Relaxed structures: R-3m MoB2(10-14) on Fddd TiSi2(111)

2 cells of MoB2(10-14) on 2 of TiSi2(111), with [1-210] along [01-1]; the film is strained by −0.7% and −3.3% in the plane and +1.0% along its normal. The learned potential PET-MAD placed the film on the substrate, for up to three pairs of terminations. DFT then relaxed up to 6 Å on each side of the interface, with the rest of the substrate held and the rest of the film rigid, and the same atoms of each slab alone.

The interface (40 B, 20 Mo, 32 Si and 16 Ti atoms), relaxed in r2SCAN+rVV10:
108
Lattice="-3.557 4.729 0 -5.956 -4.729 0 0 0 40.32" pbc="T T F"
Si -7.118 -0.76 7.423
Si -2.362 -0.76 7.423
Si -5.821 -2.696 8.001
Si -4.622 2.034 8.001
Ti -4.694 -0.42 8.345
Ti -3.495 4.309 8.345
Ti -7.077 1.538 9.146
Ti -2.32 1.538 9.146
Si -7.031 -0.974 9.757
Si -2.275 -0.974 9.757
Si -5.867 -3.79 10.487
Si -4.668 0.939 10.487
Si -4.738 -1.561 10.759
Si -3.538 3.168 10.759
Si -7.139 0.414 11.733
Si -2.383 0.414 11.733
Ti -7.081 -2.147 12.043
Ti -5.882 2.582 12.043
Ti -4.715 -0.218 12.95
Ti -3.515 4.511 12.95
Si -4.694 -2.74 13.274
Si -3.495 1.989 13.274
Si -7.072 -0.826 14.203
Si -2.316 -0.826 14.203
Si -5.935 1.402 14.484
Si -1.179 1.402 14.484
Si -4.756 -1.414 15.413
Si -3.557 3.315 15.413
Ti -8.293 0.793 15.737
Ti -3.536 0.793 15.737
Ti -7.127 -1.977 16.648
Ti -5.932 2.72 16.681
Si -1.107 0.165 16.901
Si -5.903 0.21 17.019
Si -4.701 -2.616 17.908
Si -3.604 2.193 17.887
Si -3.621 -0.407 18.212
Si -8.362 -0.33 18.264
Si -1.438 1.552 18.754
Si -5.933 1.533 19.194
Ti -6 -1.069 19.389
Ti -1.222 -0.947 19.481
Ti -3.503 0.985 20.335
Si -2.429 3.194 20.677
Ti -8.092 0.892 20.796
Si -3.775 -1.473 20.914
Si -0.994 1.158 20.93
Si -5.628 0.341 21.351
B -7.821 -0.841 22.647
B -2.881 -0.631 22.649
B -4.606 1.636 22.623
Mo -4.121 3.954 22.63
B -6.043 -3.172 22.688
Mo -2.38 1.644 22.85
B -8.449 0.559 23.432
B -6.652 -1.775 23.475
Mo -4.399 -1.92 23.64
B -5.676 2.733 23.589
B -3.911 0.37 23.725
Mo -6.219 0.454 23.693
B -4.688 3.548 24.923
Mo -6.579 -3.64 25.003
Mo -8.383 -1.247 25.016
B -2.906 1.184 25.008
B -6.093 -1.35 25.08
B -7.889 1.012 25.087
B -4.936 -2.319 25.888
B -6.726 0.038 25.911
B -2.139 -0.121 26.027
Mo -4.425 -0.03 25.984
Mo -6.204 2.334 25.959
B -3.934 2.263 26.032
B -1.135 0.702 27.3
B -2.916 3.073 27.299
B -4.308 -1.824 27.448
Mo -6.596 -1.75 27.358
Mo -8.377 0.62 27.369
B -6.09 0.543 27.453
Mo -2.646 -0.508 28.322
B -4.933 -0.434 28.258
B -6.712 1.931 28.258
Mo -4.425 1.856 28.322
B -2.154 1.775 28.39
B -3.932 4.139 28.39
Mo -4.799 -2.212 29.712
B -7.065 -2.125 29.652
B -8.844 0.239 29.652
Mo -6.578 0.152 29.712
B -4.284 0.081 29.806
B -6.062 2.445 29.806
B -3.121 -0.886 30.62
B -4.9 1.478 30.62
B -6.332 -3.446 30.728
B -8.11 -1.081 30.728
Mo -2.635 1.388 30.677
Mo -4.413 3.753 30.677
Mo -4.816 -0.338 31.982
Mo -6.595 2.027 31.982
B -5.264 -2.586 32.105
B -7.043 -0.222 32.105
B -2.634 -0.496 32.383
B -4.412 1.868 32.383
B -6.457 -1.644 32.807
B -8.236 0.72 32.807
Mo -0.931 0.854 32.882
Mo -2.71 3.218 32.882
B -3.155 0.978 32.998
B -4.934 3.342 32.998

The strained slab of R-3m MoB2(10-14) alone (40 B and 20 Mo atoms), relaxed in r2SCAN+rVV10:
60
Lattice="-3.557 4.729 0 -5.956 -4.729 0 0 0 24" pbc="T T F"
B -6.121 -3.23 6.824
B -7.899 -0.865 6.824
Mo -2.4 1.614 6.948
Mo -4.179 3.979 6.948
B -2.836 -0.622 6.964
B -4.614 1.743 6.964
B -6.612 -1.737 7.365
B -8.391 0.628 7.365
B -3.984 0.353 7.764
B -5.763 2.717 7.764
Mo -4.452 -1.921 7.856
Mo -6.231 0.443 7.856
B -2.927 1.2 9.101
B -4.706 3.564 9.101
Mo -6.61 -3.621 9.172
B -6.132 -1.356 9.211
Mo -8.388 -1.256 9.172
B -7.911 1.009 9.211
B -4.946 -2.304 10.017
B -6.725 0.06 10.017
Mo -4.443 -0.019 10.147
Mo -6.222 2.346 10.147
B -2.167 -0.1 10.182
B -3.946 2.265 10.182
B -1.149 0.717 11.447
B -2.928 3.082 11.447
Mo -6.61 -1.732 11.509
Mo -8.388 0.632 11.509
B -4.334 -1.818 11.598
B -6.113 0.546 11.598
B -4.944 -0.419 12.405
B -6.723 1.945 12.405
Mo -2.658 -0.494 12.47
B -2.165 1.789 12.538
Mo -4.436 1.871 12.47
B -3.944 4.154 12.538
B -7.077 -2.111 13.8
B -8.855 0.254 13.8
Mo -4.811 -2.198 13.86
Mo -6.589 0.166 13.86
B -4.295 0.095 13.954
B -6.074 2.46 13.954
B -3.133 -0.872 14.768
Mo -2.646 1.403 14.825
B -4.911 1.492 14.768
Mo -4.425 3.767 14.825
B -6.343 -3.432 14.876
B -8.122 -1.067 14.876
Mo -4.828 -0.323 16.13
Mo -6.606 2.041 16.13
B -5.276 -2.572 16.252
B -7.054 -0.208 16.252
B -2.645 -0.482 16.531
B -4.424 1.883 16.531
B -6.469 -1.63 16.954
B -8.247 0.735 16.954
Mo -0.942 0.868 17.03
Mo -2.721 3.233 17.03
B -3.167 0.992 17.146
B -4.945 3.356 17.146
